Relaxed surfaces of TaRbCu2S4 (C2/m)

Miller indices refer to the conventional cell with roughly a = 13.3 Å, b = 3.6 Å, c = 9.3 Å, beta = 130.5°. A slab's termination, or an adsorbate's site, needn't be the most stable one. Unless it was free, the lattice is the bulk crystal's, which may come from another functional.

A (001) slab (8 Cu, 4 Rb, 16 S and 4 Ta atoms), relaxed in r2SCAN with the first 10 atoms held:
32
Lattice="6.8967 0 0 1.8988 6.9839 0 0 0 30.2344" pbc="T T F"
S 4.827 0.563 12.804
S 5.776 4.055 12.804
S 1.165 1.558 13.111
S 2.114 5.05 13.111
Rb 3.704 2.743 15.117
Rb 4.653 6.235 15.117
S 5.294 0.436 17.123
S 6.243 3.928 17.123
S 1.632 1.431 17.43
S 2.581 4.923 17.43
Rb 4.141 0.716 8.275
S 6.669 1.953 9.94
S 7.594 5.407 9.959
S 2.988 2.951 10.232
S 3.944 6.41 10.297
Ta 6.793 0.03 11.401
Cu 5.042 2.359 11.42
Cu 5.962 5.899 11.434
Cu 2.79 1.16 11.63
Ta 1.039 3.48 11.656
Cu 3.757 4.551 11.652
Cu 3.669 0.834 18.605
Cu 4.6 4.427 18.582
Ta 7.319 5.498 18.578
Ta 6.563 1.964 18.833
Cu 2.395 3.079 18.8
Cu 3.316 6.619 18.814
S 4.413 2.568 19.938
S 5.369 6.027 20.003
S 6.687 0.041 20.295
S 7.66 3.571 20.275
Rb 2.318 1.278 21.96

A (001) slab (4 Cu, 2 Rb, 8 S and 2 Ta atoms), relaxed in r2SCAN with the first 6 atoms held:
16
Lattice="3.6187 0 0 -1.8094 6.6551 0 0 0 28.2283" pbc="T T F"
Rb 0 2.855 13.111
S 1.809 4.994 15.117
S 1.809 1.199 15.424
Cu 1.809 3.299 16.582
Ta 0 5.709 16.695
Cu 0 1.465 16.807
S 0 5.946 8.018
S 0 2.183 8.281
Ta 0.001 0.123 9.466
Cu 0 4.242 9.482
Cu 1.81 2.41 9.695
S 1.809 4.485 10.825
S 1.809 0.69 11.143
S 0 3.574 17.999
S 1.809 6.429 18.309
Rb 1.809 1.838 19.87
